Relaxed surfaces of YTiO2N (P212121)

Miller indices refer to the conventional cell with roughly a = 5.3 Å, b = 5.6 Å, c = 7.6 Å. A slab's termination, or an adsorbate's site, needn't be the most stable one. Unless it was free, the lattice is the bulk crystal's, which may come from another functional.

A (010) slab (8 N, 16 O, 8 Ti and 8 Y atoms), relaxed in r2SCAN:
40
Lattice="5.3718 0 0 0 7.6173 0 0 0 26.0022" pbc="T T F"
O 5.015 3.92 7.882
N 4.978 7.427 7.888
Y 4.197 1.886 8.533
O 1.886 5.694 8.497
Ti 1.102 7.475 8.808
O 0.998 1.862 8.932
Ti 1.189 3.936 8.943
Y 4.009 5.679 9.029
O 3.055 0.421 9.931
N 2.983 3.418 9.86
N 0.289 4.234 10.488
O 0.375 7.18 10.517
Y 1.469 1.865 11.225
Ti 3.954 3.753 11.393
O 3.462 5.712 11.365
O 4.631 1.914 11.724
Ti 3.922 7.575 11.656
Y 1.264 5.665 12.036
N 2.484 0.39 12.737
O 2.456 3.38 12.654
O 5.142 4.237 13.348
N 5.17 7.227 13.265
Y 3.95 1.953 13.966
Ti 1.236 0.042 14.346
O 1.945 5.703 14.279
O 0.777 1.905 14.638
Ti 1.268 3.865 14.609
Y 4.155 5.752 14.777
O 3.061 0.438 15.485
N 2.975 3.384 15.514
N 0.297 4.199 16.142
O 0.369 7.197 16.071
Y 1.323 1.939 16.974
Ti 3.875 3.681 17.059
O 3.684 5.755 17.07
Ti 3.787 0.142 17.194
O 4.571 1.924 17.506
Y 1.511 5.731 17.47
N 2.292 0.19 18.114
O 2.329 3.697 18.12

A (010) slab with H added as an adsorbate (1 H, 8 N, 16 O, 8 Ti and 8 Y atoms, net moment 1 μB), relaxed in r2SCAN with the first 28 atoms held:
41
Lattice="5.3718 0 0 0 7.6173 0 0 0 26.0022" pbc="T T F"
O 5.015 3.92 6.632
N 4.978 7.427 6.638
O 1.886 5.694 7.247
Y 4.197 1.886 7.283
Ti 1.102 7.475 7.558
O 0.998 1.862 7.682
Ti 1.189 3.936 7.693
Y 4.009 5.679 7.779
N 2.983 3.418 8.61
O 3.055 0.421 8.681
N 0.289 4.234 9.238
O 0.375 7.18 9.267
Y 1.469 1.865 9.975
Ti 3.954 3.753 10.143
O 3.462 5.712 10.115
Ti 3.922 7.575 10.406
O 4.631 1.914 10.474
Y 1.264 5.665 10.786
O 2.456 3.38 11.404
N 2.484 0.39 11.487
N 5.17 7.227 12.015
O 5.142 4.237 12.098
Y 3.95 1.953 12.716
O 1.945 5.703 13.029
Ti 1.236 0.042 13.096
O 0.777 1.905 13.388
Ti 1.268 3.865 13.359
Y 4.155 5.752 13.527
O 3.085 0.405 14.263
N 2.969 3.357 14.272
O 0.389 7.228 14.846
N 0.294 4.21 14.893
Y 1.371 1.939 15.693
Ti 3.863 3.712 15.809
O 3.606 5.731 15.763
Ti 3.941 0.164 15.989
Y 1.469 5.735 16.233
O 4.616 1.938 16.287
O 2.319 3.682 16.882
N 2.312 0.227 17.041
H 2.393 0.521 18.015

A (010) slab with H added as an adsorbate (1 H, 8 N, 16 O, 8 Ti and 8 Y atoms, net moment 1 μB), relaxed in r2SCAN with the first 28 atoms held:
41
Lattice="5.3718 0 0 0 7.6173 0 0 0 26.0022" pbc="T T F"
O 5.015 3.92 6.632
N 4.978 7.427 6.638
O 1.886 5.694 7.247
Y 4.197 1.886 7.283
Ti 1.102 7.475 7.558
O 0.998 1.862 7.682
Ti 1.189 3.936 7.693
Y 4.009 5.679 7.779
N 2.983 3.418 8.61
O 3.055 0.421 8.681
N 0.289 4.234 9.238
O 0.375 7.18 9.267
Y 1.469 1.865 9.975
Ti 3.954 3.753 10.143
O 3.462 5.712 10.115
Ti 3.922 7.575 10.406
O 4.631 1.914 10.474
Y 1.264 5.665 10.786
O 2.456 3.38 11.404
N 2.484 0.39 11.487
N 5.17 7.227 12.015
O 5.142 4.237 12.098
Y 3.95 1.953 12.716
O 1.945 5.703 13.029
Ti 1.236 0.042 13.096
O 0.777 1.905 13.388
Ti 1.268 3.865 13.359
Y 4.155 5.752 13.527
O 3.036 0.446 14.28
N 2.974 3.391 14.319
O 0.331 7.216 14.851
N 0.274 4.161 14.96
Y 1.254 1.883 15.65
Ti 3.975 3.704 15.784
O 3.646 5.76 15.894
Ti 3.751 0.166 16.003
Y 1.472 5.799 16.166
O 4.554 1.891 16.377
N 2.229 0.211 16.909
O 2.22 3.646 17.091
H 2.39 3.267 17.959

A (010) slab (8 N, 16 O, 8 Ti and 8 Y atoms), relaxed in HSE06+D4 with the first 28 atoms held:
40
Lattice="5.3718 0 0 0 7.6173 0 0 0 26.0022" pbc="T T F"
O 5.015 3.92 6.632
N 4.978 7.427 6.638
O 1.886 5.694 7.247
Y 4.197 1.886 7.283
Ti 1.102 7.475 7.558
O 0.998 1.862 7.682
Ti 1.189 3.936 7.693
Y 4.009 5.679 7.779
N 2.983 3.418 8.61
O 3.055 0.421 8.681
N 0.289 4.234 9.238
O 0.375 7.18 9.267
Y 1.469 1.865 9.975
Ti 3.954 3.753 10.143
O 3.462 5.712 10.115
Ti 3.922 7.575 10.406
O 4.631 1.914 10.474
Y 1.264 5.665 10.786
O 2.456 3.38 11.404
N 2.484 0.39 11.487
N 5.17 7.227 12.015
O 5.142 4.237 12.098
Y 3.95 1.953 12.716
O 1.945 5.703 13.029
Ti 1.236 0.042 13.096
O 0.777 1.905 13.388
Ti 1.268 3.865 13.359
Y 4.155 5.752 13.527
O 3.055 0.436 14.208
N 2.97 3.386 14.248
O 0.367 7.195 14.801
N 0.297 4.195 14.873
Y 1.316 1.951 15.702
Ti 3.868 3.68 15.776
O 3.681 5.757 15.786
Ti 3.776 0.149 15.91
O 4.565 1.929 16.206
Y 1.522 5.732 16.166
N 2.296 0.192 16.814
O 2.339 3.704 16.831

A (010) slab with H added as an adsorbate (1 H, 8 N, 16 O, 8 Ti and 8 Y atoms, net moment 1 μB), relaxed in HSE06+D4 with the first 28 atoms held:
41
Lattice="5.3718 0 0 0 7.6173 0 0 0 26.0022" pbc="T T F"
O 5.015 3.92 6.632
N 4.978 7.427 6.638
O 1.886 5.694 7.247
Y 4.197 1.886 7.283
Ti 1.102 7.475 7.558
O 0.998 1.862 7.682
Ti 1.189 3.936 7.693
Y 4.009 5.679 7.779
N 2.983 3.418 8.61
O 3.055 0.421 8.681
N 0.289 4.234 9.238
O 0.375 7.18 9.267
Y 1.469 1.865 9.975
Ti 3.954 3.753 10.143
O 3.462 5.712 10.115
Ti 3.922 7.575 10.406
O 4.631 1.914 10.474
Y 1.264 5.665 10.786
O 2.456 3.38 11.404
N 2.484 0.39 11.487
N 5.17 7.227 12.015
O 5.142 4.237 12.098
Y 3.95 1.953 12.716
O 1.945 5.703 13.029
Ti 1.236 0.042 13.096
O 0.777 1.905 13.388
Ti 1.268 3.865 13.359
Y 4.155 5.752 13.527
O 3.041 0.414 14.234
N 2.974 3.377 14.255
O 0.363 7.213 14.808
N 0.3 4.198 14.867
Y 1.386 1.933 15.671
Ti 3.879 3.697 15.776
O 3.658 5.728 15.773
Ti 3.933 0.168 15.951
Y 1.519 5.722 16.132
O 4.624 1.945 16.234
O 2.346 3.686 16.838
N 2.23 0.19 16.991
H 2.341 0.383 17.985
